Relaxed structures from a DFT study of these cases:
- a Si dangling bond (backed by three Si, a centre of the Pb family) with added Cl near the interface of Si4O5N2 on Si(001)
- a Si dangling bond (backed by three Si, a centre of the Pb family) near the interface of Si4O5N2 on Si(001)

They can include metastable forms and reference structures, such as a clean host or a free molecule. Learned potentials proposed many of the starting structures, and made any amorphous part.

A periodic cell (ClH5N22O54Si154), relaxed in r2SCAN:
236
Lattice="11.5491 0 0 0 11.5491 0 -0.5436 -0.5228 28.8671" pbc="T T T"
O 10.907 7.293 0.173
O 0.394 11.344 0.297
O 3.304 11.319 0.324
Si 10.3 11.415 0.498
Si 2.193 3.553 0.641
Si 9.293 3.844 0.575
O 5.148 6.022 0.59
Si 4.947 11.252 0.625
Si 4.571 7.533 0.653
Si 5.196 3.282 0.82
Si 9.461 7.446 1.011
Si 2.271 7.585 1.012
Si 1.845 11.346 1.117
Si 9.56 1.786 1.808
O 5.554 8.068 1.839
Si 5.468 5.233 2.035
Si 1.79 5.52 2.013
Si 9.55 9.579 1.962
Si 5.486 1.456 2.13
Si 1.836 1.824 2.222
Si 9.37 5.514 2.234
Si 5.535 9.66 2.285
Si 1.818 9.418 2.377
Si 7.584 1.716 3.259
Si 11.354 1.854 3.404
Si 7.384 5.601 3.42
Si 11.402 5.554 3.422
Si 7.616 9.649 3.391
Si 3.645 5.556 3.5
Si 11.339 9.451 3.512
Si 3.695 1.721 3.622
Si 3.689 9.562 3.737
Si 7.497 3.643 4.73
Si 7.498 7.606 4.705
Si 7.583 -0.068 4.816
Si 11.357 7.492 4.808
Si 11.366 11.445 4.777
Si 3.699 3.68 4.907
Si 11.382 3.696 4.851
Si 3.7 7.507 4.871
Si 3.642 11.446 5.046
Si 9.41 7.524 6.133
Si 9.481 -0.108 6.186
Si 1.748 3.676 6.229
Si 5.644 3.664 6.209
Si 9.42 3.691 6.152
Si 1.737 7.528 6.183
Si 5.642 7.55 6.185
Si 1.669 11.433 6.249
Si 5.658 11.425 6.218
Si 5.654 5.615 7.547
Si 9.427 5.615 7.53
Si 1.712 9.472 7.528
Si 5.621 9.481 7.546
Si 9.451 9.476 7.5
Si 1.728 1.777 7.61
Si 5.629 1.765 7.592
Si 9.461 1.79 7.566
Si 1.749 5.619 7.572
Si 3.683 1.751 8.92
Si 7.544 1.76 8.938
Si 3.703 5.622 8.909
Si 7.545 5.608 8.938
Si 11.359 5.619 8.92
Si 3.652 9.494 8.863
Si 7.548 9.49 8.898
Si 11.361 9.483 8.897
Si 11.37 1.777 8.957
Si 3.667 7.589 10.238
Si 7.55 7.568 10.244
Si -0.166 -0.164 10.309
Si 3.666 -0.172 10.279
Si 7.538 -0.157 10.311
Si -0.165 3.689 10.301
Si 3.691 3.673 10.265
Si 7.534 3.67 10.288
Si -0.169 7.579 10.255
Si 5.579 -0.163 11.648
Si 9.452 3.635 11.634
Si 1.781 3.655 11.646
Si 5.603 3.674 11.638
Si 1.751 7.552 11.634
Si 5.609 7.64 11.565
Si 9.466 7.597 11.606
Si 1.772 -0.173 11.686
Si 9.467 -0.148 11.682
Si 9.487 5.618 12.84
Si 5.551 5.7 12.835
Si 5.566 1.741 13.026
Si 1.761 5.594 12.959
Si 9.447 9.485 13.045
Si 1.769 1.748 13.07
Si 9.474 1.752 13.088
Si 1.813 9.449 13.059
Si 5.66 9.495 13.054
Si 7.523 5.777 14.042
Si -0.209 5.458 14.249
Si 3.707 5.697 14.292
Si 7.489 1.72 14.386
Si -0.162 9.414 14.362
Si 3.768 9.402 14.445
Si -0.139 1.726 14.485
Si 3.682 1.801 14.468
Si 7.569 9.614 14.501
Si 7.328 3.859 15.283
Si -0.137 7.387 15.527
Si 7.534 7.549 15.594
Si 3.602 3.86 15.741
Si -0.192 -0.275 15.805
Si 3.785 -0.221 15.766
Si -0.25 3.666 15.859
Si 3.745 7.487 15.864
Si 7.624 -0.028 16.053
Si 9.064 3.863 16.749
Si 5.62 4.45 16.793
Si 9.484 7.087 16.793
Si 1.68 6.966 16.931
Si 1.783 -0.285 17.041
Si 5.783 6.8 16.951
Si 1.694 4.514 17.114
Cl 2.144 1.783 17.198
Si 5.587 -0.081 17.32
N 9.275 5.43 17.423
Si 9.677 -0.062 17.48
O 8.297 2.753 17.77
O 1.358 7.922 18.241
O 5.37 10.086 18.241
O 6.029 3.938 18.337
N 5.643 1.322 18.417
N 9.772 7.625 18.437
O 10.235 1.105 18.523
O 6.274 6.971 18.513
O 9.467 10.221 18.476
Si 6.892 2.584 18.593
O 1.933 3.987 18.673
Si 9.685 5.995 18.964
Si 1.834 -0.12 19.42
Si 9.373 8.926 19.442
O 11.105 5.415 19.488
N 3.552 -0.121 19.62
O 3.412 8.648 19.599
Si 4.425 9.921 19.578
Si 1.803 8.356 19.733
Si 4.519 1.317 19.774
N 1.04 1.475 19.928
Si 7.119 7.053 19.897
Si 10.861 1.31 20.026
Si 1.901 3.07 20.036
N 7.782 8.656 20.025
O 7.396 2.306 20.097
N 8.464 5.915 20.136
N 1.193 9.954 20.168
N 3.466 2.529 20.55
O 1.354 7.055 20.679
O 7.545 -0.309 20.811
Si 0.424 5.667 20.844
O 10.343 9.018 20.795
O 5.401 9.697 20.847
O 10.596 -0.017 20.901
O 10.136 2.487 20.885
H 6.121 6.827 20.942
O 1.27 4.246 21.065
Si 7.008 9.737 21.086
Si 7.033 1.181 21.229
Si -0.135 10.182 21.233
N 5.351 1.163 21.33
Si 8.998 5.64 21.743
N 10.728 5.876 22.046
H 2.876 0.538 22.08
Si 3.865 1.62 22.061
O 8.622 4.145 22.231
Si 9.247 2.659 22.257
O 7.983 1.648 22.451
O 8.078 6.683 22.573
O 7.323 9.269 22.618
O 0.464 10.397 22.732
Si 7.221 7.815 23.331
O 5.631 7.437 23.374
O 3.943 2.049 23.635
O 10.177 2.424 23.55
H 1.235 4.721 23.746
Si 10.949 6.166 23.732
O 10.797 7.752 24.086
Si 0.99 10.908 24.204
H 7.072 4.38 24.344
N 0.853 5.466 24.316
O 3.217 8.101 24.344
O 2.508 -0.062 24.368
O 9.639 5.537 24.473
O 0.065 0.581 24.699
Si 4.697 7.52 24.694
Si 3.578 1.046 24.908
N 7.828 7.75 24.933
Si 10.471 1.684 24.954
N 7.102 4.956 25.174
N 0.871 9.495 25.154
Si 8.377 6.088 25.33
O 4.909 0.276 25.417
O 4.592 6.034 25.376
Si 10.898 8.763 25.357
O 9.782 9.926 25.431
O 9.188 0.933 25.599
Si 2.191 8.51 25.555
N 5.371 8.624 25.827
O 10.953 2.823 25.98
Si 1.343 5.556 25.97
Si 7.052 8.835 26.044
N 7.265 10.556 26.025
O 3.026 1.96 26.124
Si 5.725 5.151 26.169
O 1.803 7.084 26.223
Si 8.89 11.025 26.242
O 2.473 4.477 26.397
Si 5.925 -0.075 26.652
O 10.867 7.926 26.735
O 2.955 9.387 26.665
N 5.093 3.677 26.792
Si 3.399 3.292 27.01
N 0.002 5.269 27.018
N 8.863 6.158 26.955
Si 4.45 9.107 27.179
O 6.486 1.303 27.296
Si -0.403 3.632 27.356
O 6.286 6.04 27.419
Si 10.452 6.519 27.436
O 7.447 8.387 27.562
O 9.222 11.019 27.834
Si 6.079 2.758 27.923
N 5.097 10.545 27.883
Si 7.617 6.8 27.956
O 0.726 2.831 28.18
O 4.373 7.892 28.225
O 9.903 3.617 28.356
O 7.438 3.447 28.466
H 1.207 7.312 28.526
N 3.19 2.983 28.724

A periodic cell (ClH5N22O54Si154), relaxed in r2SCAN:
236
Lattice="11.5491 0 0 0 11.5491 0 -0.5436 -0.5228 28.8671" pbc="T T T"
O 10.912 7.301 0.171
O 0.394 11.337 0.294
O 3.305 11.313 0.321
Si 10.299 11.414 0.492
Si 2.196 3.547 0.63
Si 9.298 3.844 0.577
O 5.15 6.02 0.588
Si 4.572 7.532 0.65
Si 4.948 11.251 0.621
Si 5.201 3.28 0.816
Si 9.466 7.446 1.009
Si 2.272 7.58 1.012
Si 1.845 11.34 1.114
Si 9.559 1.783 1.807
O 5.556 8.067 1.834
Si 5.468 5.23 2.033
Si 1.789 5.512 2.009
Si 9.548 9.577 1.961
Si 5.486 1.454 2.127
Si 1.833 1.82 2.216
Si 9.368 5.513 2.235
Si 5.535 9.658 2.284
Si 1.816 9.413 2.376
Si 7.582 1.71 3.259
Si 11.352 1.847 3.403
Si 11.401 5.546 3.422
Si 7.382 5.596 3.423
Si 7.614 9.643 3.393
Si 3.643 5.547 3.499
Si 11.335 9.445 3.512
Si 3.692 1.715 3.618
Si 3.687 9.555 3.736
Si 7.494 3.635 4.733
Si 7.494 7.599 4.71
Si 7.58 -0.074 4.82
Si 11.352 7.485 4.81
Si 11.36 11.438 4.78
Si 3.695 3.671 4.908
Si 11.377 3.688 4.853
Si 3.694 7.5 4.871
Si 3.637 11.44 5.043
Si 9.406 7.516 6.14
Si 1.743 3.666 6.231
Si 5.639 3.652 6.213
Si 9.415 3.681 6.158
Si 1.731 7.519 6.185
Si 5.635 7.54 6.187
Si 1.664 11.425 6.25
Si 5.652 11.416 6.217
Si 9.475 11.431 6.194
Si 5.646 5.603 7.55
Si 9.42 5.605 7.538
Si 1.703 9.464 7.53
Si 5.61 9.472 7.546
Si 9.443 9.465 7.513
Si 1.722 1.767 7.614
Si 5.623 1.75 7.599
Si 9.455 1.779 7.577
Si 1.743 5.609 7.573
Si 3.676 1.735 8.926
Si 3.694 5.609 8.913
Si 7.534 5.595 8.943
Si 11.355 5.607 8.926
Si 3.641 9.483 8.865
Si 7.53 9.476 8.905
Si 11.358 9.473 8.908
Si 7.535 1.742 8.951
Si 11.366 1.765 8.966
Si 3.654 7.578 10.237
Si -0.167 -0.174 10.324
Si 7.527 -0.177 10.327
Si -0.169 3.677 10.309
Si 3.682 3.657 10.27
Si 7.518 3.658 10.296
Si -0.173 7.565 10.264
Si 7.524 7.554 10.252
Si 3.654 11.361 10.288
Si 9.442 3.619 11.634
Si 1.749 7.532 11.646
Si 5.581 7.624 11.58
Si 9.448 7.587 11.597
Si 1.769 -0.188 11.711
Si 5.561 -0.173 11.662
Si 9.463 -0.18 11.695
Si 1.777 3.634 11.657
Si 5.587 3.667 11.651
Si 9.46 5.612 12.824
Si 5.504 5.687 12.862
Si 5.54 1.736 13.041
Si 1.761 5.57 12.972
Si 1.769 1.736 13.099
Si 9.45 1.73 13.081
Si 1.809 9.423 13.078
Si 9.461 9.448 13.068
Si 5.65 9.485 13.065
Si 7.497 5.783 14.029
Si -0.231 5.418 14.214
Si 7.469 1.719 14.387
Si 3.672 5.673 14.366
Si -0.146 9.314 14.406
Si -0.166 1.639 14.475
Si 3.675 1.82 14.519
Si 3.763 9.395 14.464
Si 7.569 9.612 14.5
Si 7.223 3.869 15.25
Si -0.083 7.269 15.592
Si 7.543 7.547 15.584
Si 3.782 -0.222 15.78
Si 11.055 3.594 15.75
Si -0.197 11.199 15.811
Si 3.586 3.86 15.873
Si 3.758 7.492 15.903
Si 7.627 -0.027 16.05
Si 8.929 3.864 16.707
Si 5.612 4.474 16.815
Si 9.484 7.06 16.78
Si 1.777 -0.301 17.046
O 0.424 4.021 17.046
Si 5.805 6.815 16.96
Cl 2.039 1.792 17.13
Si 1.754 6.94 17.067
Si 5.593 -0.082 17.317
N 9.231 5.406 17.419
Si 9.676 -0.059 17.475
Si 1.914 4.484 17.588
O 8.257 2.72 17.74
O 1.352 8.049 18.234
O 5.385 10.095 18.254
N 5.643 1.329 18.404
O 6.036 3.955 18.354
N 9.741 7.621 18.423
O 10.241 1.122 18.499
O 6.281 6.99 18.525
O 9.453 10.233 18.479
Si 6.877 2.586 18.593
Si 9.663 5.987 18.948
Si 1.844 -0.076 19.413
Si 9.371 8.93 19.433
O 11.105 5.461 19.466
N 3.562 -0.098 19.615
O 3.418 8.675 19.617
Si 4.435 9.943 19.588
Si 1.803 8.429 19.741
Si 4.534 1.332 19.76
N 1.062 1.527 19.884
Si 1.967 3.144 19.88
Si 7.124 7.062 19.909
Si 10.881 1.356 19.995
N 7.789 8.663 20.042
O 7.396 2.315 20.093
N 8.464 5.915 20.142
N 1.207 10.015 20.187
N 3.503 2.576 20.488
O 1.343 7.121 20.663
O 7.546 -0.296 20.819
Si 0.432 5.727 20.808
O 10.355 9.053 20.775
O 10.615 0.035 20.884
O 10.147 2.526 20.862
O 1.352 4.342 20.908
O 5.407 9.717 20.859
H 6.125 6.833 20.954
Si 7.015 9.75 21.096
Si 7.034 1.196 21.231
Si -0.138 10.227 21.228
N 5.348 1.182 21.327
Si 9.014 5.648 21.742
H 2.831 0.628 22.043
Si 3.86 1.671 22.034
N 10.753 5.88 22.036
Si 9.266 2.67 22.245
O 8.641 4.157 22.241
O 7.996 1.665 22.443
O 8.102 6.7 22.571
O 7.331 9.282 22.629
O 0.436 10.428 22.738
Si 7.236 7.824 23.333
O 5.647 7.439 23.372
O 10.201 2.415 23.532
O 3.952 2.071 23.618
Si 10.967 6.172 23.725
H 1.242 4.714 23.755
O 10.815 7.757 24.079
Si 0.994 10.925 24.203
O 2.517 -0.047 24.339
H 7.087 4.383 24.34
N 0.867 5.469 24.314
O 3.229 8.102 24.337
O 9.654 5.546 24.465
O 0.082 0.597 24.728
Si 4.709 7.521 24.689
Si 3.587 1.06 24.887
N 7.841 7.754 24.934
Si 10.475 1.692 24.95
N 0.883 9.504 25.144
N 7.116 4.959 25.17
Si 8.39 6.092 25.326
Si 10.91 8.771 25.35
O 4.914 0.285 25.405
O 4.603 6.033 25.369
O 9.792 9.933 25.424
Si 2.201 8.517 25.545
O 9.189 0.937 25.585
N 5.38 8.623 25.826
O 10.932 2.843 25.975
Si 1.353 5.563 25.97
Si 7.061 8.837 26.044
N 7.269 10.558 26.02
O 3.033 1.971 26.105
Si 5.737 5.152 26.164
O 1.809 7.093 26.215
Si 8.896 11.03 26.233
O 2.484 4.486 26.398
Si 5.927 -0.073 26.643
O 10.875 7.934 26.729
O 2.965 9.393 26.655
N 5.102 3.679 26.788
Si 3.407 3.294 27.003
N 0.012 5.277 27.018
N 8.874 6.161 26.952
Si 4.456 9.107 27.175
O 6.488 1.304 27.29
Si -0.401 3.641 27.355
O 6.294 6.041 27.416
Si 10.461 6.528 27.434
O 7.455 8.388 27.562
O 9.227 11.026 27.826
Si 6.087 2.758 27.919
N 5.101 10.547 27.877
Si 7.626 6.8 27.953
O 0.734 2.831 28.162
O 4.372 7.892 28.221
O 9.918 3.629 28.372
O 7.45 3.443 28.456
H 1.211 7.308 28.524
N 3.196 2.979 28.717

A periodic cell (ClH5N22O54Si154), relaxed in r2SCAN:
236
Lattice="11.5491 0 0 0 11.5491 0 -0.5436 -0.5228 28.8671" pbc="T T T"
O 10.912 7.307 0.16
O 0.397 11.338 0.295
O 3.307 11.314 0.32
Si 10.301 11.411 0.491
Si 2.2 3.549 0.623
Si 9.298 3.845 0.577
O 5.153 6.025 0.585
Si 4.576 7.536 0.647
Si 4.952 11.255 0.614
Si 5.204 3.285 0.808
Si 9.468 7.447 1.002
Si 2.276 7.585 1.009
Si 1.848 11.341 1.114
Si 9.562 1.782 1.805
O 5.56 8.071 1.832
Si 5.472 5.233 2.029
Si 1.793 5.516 2.004
Si 9.552 9.576 1.962
Si 5.489 1.459 2.122
Si 1.839 1.822 2.214
Si 9.37 5.517 2.232
Si 5.54 9.663 2.28
Si 1.822 9.416 2.379
Si 7.585 1.711 3.259
Si 11.358 1.848 3.402
Si 11.405 5.549 3.417
Si 7.384 5.6 3.421
Si 7.618 9.646 3.394
Si 3.647 5.552 3.496
Si 11.341 9.446 3.513
Si 3.699 1.716 3.618
Si 3.695 9.559 3.737
Si 7.498 3.639 4.731
Si 7.498 7.602 4.712
Si 7.585 -0.073 4.822
Si 11.383 3.691 4.848
Si 11.359 7.486 4.809
Si 11.367 11.439 4.782
Si 3.701 3.676 4.906
Si 3.703 7.503 4.872
Si 3.647 11.442 5.049
Si 9.412 7.516 6.139
Si 1.749 3.67 6.228
Si 5.645 3.659 6.211
Si 9.422 3.685 6.153
Si 1.738 7.52 6.186
Si 5.643 7.543 6.193
Si 5.661 11.417 6.23
Si 9.481 11.433 6.196
Si 1.672 11.425 6.253
Si 9.429 5.605 7.537
Si 1.713 9.462 7.535
Si 9.451 9.464 7.513
Si 1.728 1.773 7.612
Si 5.63 1.762 7.6
Si 9.462 1.786 7.573
Si 1.75 5.61 7.575
Si 5.655 5.607 7.556
Si 5.624 9.47 7.563
Si 3.681 1.747 8.926
Si 7.545 1.758 8.949
Si 3.701 5.611 8.916
Si 7.548 5.595 8.948
Si 11.362 5.607 8.927
Si 3.65 9.481 8.876
Si 7.551 9.469 8.922
Si 11.364 9.471 8.909
Si 11.372 1.771 8.964
Si -0.164 -0.171 10.315
Si 3.662 -0.178 10.283
Si 7.541 -0.162 10.316
Si -0.164 3.68 10.315
Si 3.687 3.665 10.278
Si 7.534 3.665 10.311
Si 7.554 7.54 10.275
Si -0.167 7.562 10.268
Si 3.663 7.573 10.252
Si 5.578 -0.17 11.643
Si 5.6 7.607 11.587
Si 9.48 7.565 11.637
Si 1.771 -0.177 11.697
Si 9.47 -0.155 11.689
Si 1.779 3.645 11.667
Si 9.459 3.627 11.658
Si 5.595 3.668 11.656
Si 1.748 7.528 11.655
Si 9.513 5.591 12.898
Si 5.521 5.676 12.886
Si 5.561 1.727 13.032
Si 1.756 5.573 13
Si 5.666 9.488 13.038
Si 9.449 9.476 13.047
Si 1.772 1.74 13.094
Si 9.478 1.74 13.105
Si 1.811 9.437 13.059
Si 7.519 5.765 14.052
Si -0.18 5.412 14.339
Si 7.483 1.709 14.387
Si 3.67 5.663 14.374
Si -0.161 9.41 14.365
Si 3.779 9.388 14.421
Si -0.137 1.714 14.513
Si 3.689 1.788 14.491
Si 7.564 9.606 14.492
Si 7.33 3.845 15.284
Si -0.165 7.391 15.541
Si 7.508 7.547 15.591
Si -0.188 -0.284 15.823
Si 3.783 -0.258 15.763
Si 3.593 3.813 15.84
Si 3.75 7.514 15.873
Si 7.619 -0.044 16.044
Si -0.225 3.596 15.967
Si 9.063 3.848 16.748
Si 5.633 4.444 16.803
Si 9.449 7.096 16.788
Si 5.772 6.798 16.963
Si 1.664 7.221 16.966
Si 1.779 11.179 17.069
Si 5.591 -0.103 17.317
Cl 2.361 1.688 17.265
N 9.221 5.435 17.399
Si 9.659 -0.068 17.474
Si 1.721 4.118 17.455
O 1.729 5.759 17.701
O 8.291 2.746 17.768
O 1.323 8.301 18.155
O 6.035 3.939 18.349
O 5.372 10.079 18.259
N 5.652 1.313 18.394
N 9.732 7.624 18.438
O 10.199 1.108 18.512
O 6.25 6.986 18.526
O 9.447 10.221 18.475
Si 6.891 2.579 18.59
Si 9.616 5.99 18.944
Si 1.821 -0.097 19.431
Si 9.352 8.931 19.447
O 11.02 5.38 19.453
N 3.546 -0.116 19.615
O 3.392 8.663 19.622
Si 4.415 9.929 19.591
Si 4.509 1.327 19.731
Si 1.768 8.462 19.709
Si 1.887 3.087 19.813
N 1.011 1.475 19.877
Si 7.089 7.069 19.913
Si 10.835 1.323 20.01
N 7.764 8.668 20.04
O 7.388 2.312 20.096
N 8.42 5.916 20.137
N 1.187 10.022 20.232
N 3.447 2.56 20.43
O 1.276 7.116 20.542
Si 0.401 5.705 20.742
O 7.51 -0.29 20.827
O 1.339 4.336 20.823
O 10.332 9.043 20.79
O 10.556 0.013 20.906
O 10.124 2.509 20.872
O 5.383 9.706 20.866
H 6.09 6.852 20.96
Si 6.99 9.752 21.1
Si 7.001 1.204 21.234
N 5.313 1.207 21.307
Si -0.17 10.222 21.254
Si 9.002 5.648 21.73
H 2.786 0.644 22.026
Si 3.817 1.686 22
N 10.75 5.878 22.008
O 8.631 4.16 22.238
Si 9.239 2.666 22.251
O 7.958 1.674 22.451
O 8.1 6.706 22.564
O 7.319 9.286 22.63
O 0.397 10.438 22.762
Si 7.232 7.825 23.329
O 5.644 7.437 23.369
O 10.176 2.405 23.536
O 3.923 2.078 23.59
H 1.259 4.734 23.735
Si 10.968 6.178 23.7
O 10.818 7.765 24.056
Si 0.985 10.933 24.214
O 2.511 -0.045 24.332
H 7.083 4.388 24.327
N 0.865 5.475 24.301
O 3.226 8.104 24.334
O 9.657 5.556 24.45
O 0.083 0.609 24.748
Si 4.705 7.522 24.685
Si 3.582 1.068 24.867
N 7.84 7.756 24.928
Si 10.463 1.695 24.957
N 0.88 9.507 25.148
N 7.116 4.962 25.159
Si 8.392 6.093 25.315
Si 10.906 8.771 25.335
O 4.913 0.296 25.386
O 4.601 6.034 25.365
O 9.788 9.933 25.415
Si 2.198 8.519 25.544
O 9.182 0.936 25.595
N 5.377 8.624 25.821
O 10.914 2.852 25.976
Si 1.351 5.565 25.959
Si 7.058 8.837 26.038
N 7.266 10.558 26.014
O 3.035 1.976 26.091
Si 5.738 5.153 26.155
O 1.809 7.093 26.212
Si 8.892 11.025 26.233
O 2.482 4.488 26.387
Si 5.921 -0.068 26.628
O 10.87 7.929 26.71
O 2.963 9.393 26.654
N 5.104 3.681 26.78
N 8.873 6.157 26.943
Si 3.408 3.297 26.992
N 0.013 5.278 27.011
Si 4.455 9.11 27.171
O 6.485 1.306 27.278
Si -0.402 3.645 27.355
O 6.295 6.041 27.409
Si 10.46 6.527 27.423
O 7.455 8.387 27.556
O 9.227 11.012 27.825
Si 6.089 2.76 27.91
Si 7.627 6.799 27.945
N 5.097 10.554 27.866
O 0.737 2.831 28.156
O 4.377 7.897 28.219
O 7.457 3.438 28.447
O 9.927 3.64 28.384
H 1.213 7.317 28.523
N 3.199 2.981 28.707

A periodic cell (ClH5N22O54Si154), relaxed in HSE06:
236
Lattice="11.5491 0 0 0 11.5491 0 -0.5436 -0.5228 28.8671" pbc="T T T"
O 10.91 7.28 0.17
O 0.389 11.345 0.324
O 3.299 11.314 0.343
Si 10.297 11.414 0.521
Si 9.295 3.831 0.58
O 5.149 6.029 0.612
Si 4.94 11.248 0.632
Si 2.193 3.559 0.652
Si 4.572 7.537 0.678
Si 5.18 3.289 0.826
Si 9.468 7.442 1.006
Si 2.272 7.58 1.039
Si 1.842 11.345 1.134
Si 9.564 1.784 1.828
O 5.553 8.071 1.862
Si 5.464 5.234 2.049
Si 1.796 5.516 2.037
Si 9.555 9.572 1.974
Si 5.481 1.459 2.132
Si 1.841 1.826 2.233
Si 9.375 5.51 2.233
Si 5.533 9.663 2.3
Si 1.817 9.419 2.394
Si 7.581 1.715 3.264
Si 11.36 1.855 3.416
Si 7.388 5.597 3.426
Si 11.402 5.551 3.432
Si 7.618 9.647 3.398
Si 3.647 5.557 3.518
Si 11.338 9.449 3.526
Si 3.699 1.721 3.632
Si 3.689 9.564 3.751
Si 7.499 3.639 4.737
Si 7.501 7.603 4.71
Si 7.585 -0.068 4.821
Si 11.358 7.489 4.818
Si 11.368 11.446 4.785
Si 3.703 3.68 4.919
Si 11.383 3.697 4.862
Si 3.701 7.51 4.883
Si 3.644 11.449 5.057
Si 9.41 7.523 6.139
Si 9.482 -0.107 6.191
Si 1.75 3.676 6.237
Si 5.648 3.664 6.216
Si 9.42 3.69 6.158
Si 1.738 7.527 6.191
Si 5.646 7.55 6.191
Si 5.662 11.425 6.222
Si 1.669 11.433 6.256
Si 9.428 5.614 7.535
Si 1.714 9.472 7.532
Si 9.453 9.476 7.502
Si 1.729 1.778 7.615
Si 5.632 1.763 7.597
Si 9.463 1.79 7.571
Si 1.751 5.619 7.578
Si 5.656 5.615 7.552
Si 5.625 9.481 7.55
Si 3.685 1.75 8.922
Si 7.546 1.758 8.941
Si 3.705 5.623 8.912
Si 7.547 5.608 8.941
Si 11.36 5.619 8.922
Si 3.655 9.495 8.864
Si 7.551 9.492 8.9
Si 11.363 9.485 8.898
Si 11.372 1.777 8.96
Si 3.668 7.591 10.237
Si 7.551 7.57 10.244
Si -0.164 -0.164 10.31
Si 3.668 -0.172 10.28
Si 7.54 -0.157 10.313
Si -0.163 3.69 10.3
Si 3.693 3.673 10.264
Si 7.535 3.67 10.287
Si -0.167 7.581 10.255
Si 5.581 -0.164 11.647
Si 9.454 3.635 11.631
Si 1.783 3.656 11.643
Si 5.605 3.672 11.634
Si 1.753 7.555 11.632
Si 5.61 7.643 11.562
Si 9.468 7.6 11.604
Si 1.774 -0.172 11.685
Si 9.47 -0.147 11.681
Si 9.491 5.62 12.832
Si 5.553 5.699 12.825
Si 5.566 1.741 13.024
Si 1.765 5.596 12.954
Si 9.447 9.486 13.043
Si 1.769 1.751 13.066
Si 9.475 1.755 13.083
Si 1.814 9.45 13.059
Si 5.661 9.496 13.053
Si 7.524 5.778 14.027
Si -0.206 5.463 14.242
Si 3.713 5.695 14.283
Si 7.491 1.721 14.379
Si -0.162 9.415 14.359
Si 3.769 9.402 14.443
Si -0.139 1.731 14.478
Si 3.681 1.803 14.464
Si 7.569 9.616 14.498
Si 7.332 3.863 15.271
Si -0.133 7.387 15.524
Si 7.538 7.543 15.579
Si 3.605 3.861 15.73
Si -0.197 -0.268 15.795
Si 3.779 -0.216 15.76
Si -0.25 3.673 15.847
Si 3.754 7.48 15.852
Si 7.62 -0.024 16.046
Si 9.064 3.868 16.74
Si 5.624 4.452 16.777
Si 9.484 7.08 16.783
Si 5.793 6.798 16.942
Si 1.691 6.96 16.917
Si 1.777 -0.268 17.027
Si 1.699 4.51 17.097
Cl 2.119 1.798 17.154
Si 5.579 -0.072 17.314
N 9.28 5.43 17.422
Si 9.673 -0.056 17.471
O 8.29 2.752 17.747
O 1.385 7.914 18.23
O 5.365 10.099 18.233
O 6.027 3.934 18.317
N 5.634 1.33 18.404
N 9.758 7.631 18.422
O 10.228 1.101 18.523
O 6.289 6.976 18.499
O 9.462 10.222 18.456
Si 6.889 2.584 18.575
O 1.933 3.985 18.655
Si 9.683 6.007 18.961
Si 1.835 -0.109 19.402
Si 9.373 8.934 19.428
O 11.101 5.435 19.489
N 3.551 -0.11 19.606
O 3.42 8.659 19.596
Si 4.425 9.935 19.571
Si 1.814 8.36 19.72
Si 4.515 1.328 19.762
N 1.042 1.482 19.906
Si 7.126 7.067 19.888
Si 10.865 1.307 20.02
Si 1.9 3.078 20.02
N 7.786 8.669 20.021
O 7.397 2.299 20.075
N 8.468 5.932 20.137
N 1.202 9.959 20.145
N 3.46 2.533 20.541
O 1.358 7.066 20.67
O 7.542 -0.304 20.828
Si 0.426 5.683 20.838
O 10.354 9.025 20.768
O 5.402 9.712 20.835
O 10.618 -0.019 20.895
O 10.141 2.471 20.894
H 6.121 6.844 20.93
O 1.27 4.259 21.044
Si 7.005 9.742 21.085
Si 7.028 1.19 21.217
Si -0.119 10.178 21.217
N 5.347 1.178 21.311
Si 9.003 5.651 21.741
Si 3.862 1.621 22.048
N 10.733 5.895 22.044
H 2.879 0.535 22.067
O 8.643 4.151 22.216
Si 9.246 2.659 22.258
O 7.967 1.669 22.439
O 8.068 6.68 22.572
O 7.309 9.26 22.613
O 0.482 10.379 22.716
Si 7.21 7.811 23.329
O 5.622 7.435 23.378
O 3.948 2.039 23.624
O 10.151 2.413 23.564
H 1.239 4.739 23.734
Si 10.945 6.173 23.733
O 10.792 7.752 24.102
Si 0.991 10.898 24.19
N 0.842 5.463 24.317
O 2.499 -0.052 24.36
H 7.074 4.375 24.356
O 3.218 8.089 24.355
O 9.629 5.544 24.461
O 0.048 0.56 24.672
Si 4.698 7.514 24.704
Si 3.579 1.045 24.9
N 7.814 7.75 24.93
Si 10.466 1.666 24.957
N 0.875 9.489 25.149
N 7.105 4.955 25.18
Si 8.373 6.094 25.325
O 4.899 0.263 25.418
O 4.603 6.031 25.386
Si 10.903 8.759 25.372
O 9.779 9.91 25.47
O 9.194 0.915 25.62
Si 2.189 8.498 25.56
N 5.365 8.62 25.839
O 10.968 2.793 25.987
Si 1.336 5.546 25.968
Si 7.045 8.833 26.049
N 7.26 10.553 26.041
O 3.041 1.966 26.115
Si 5.733 5.149 26.178
O 1.798 7.071 26.222
Si 8.887 11.014 26.269
O 2.468 4.471 26.392
Si 5.911 -0.083 26.657
O 10.888 7.916 26.744
O 2.949 9.365 26.676
N 5.094 3.681 26.803
N 8.868 6.168 26.946
Si 3.4 3.294 27.009
N -0.005 5.253 27.012
Si 4.444 9.098 27.192
O 6.457 1.299 27.301
Si -0.411 3.617 27.357
O 6.298 6.032 27.43
Si 10.456 6.511 27.434
O 7.445 8.382 27.561
Si 6.067 2.752 27.934
N 5.085 10.54 27.89
O 9.213 11.015 27.86
Si 7.627 6.8 27.952
O 0.709 2.838 28.208
O 9.881 3.599 28.336
O 4.371 7.897 28.252
O 7.426 3.417 28.496
H 1.212 7.29 28.549
N 3.182 2.991 28.723
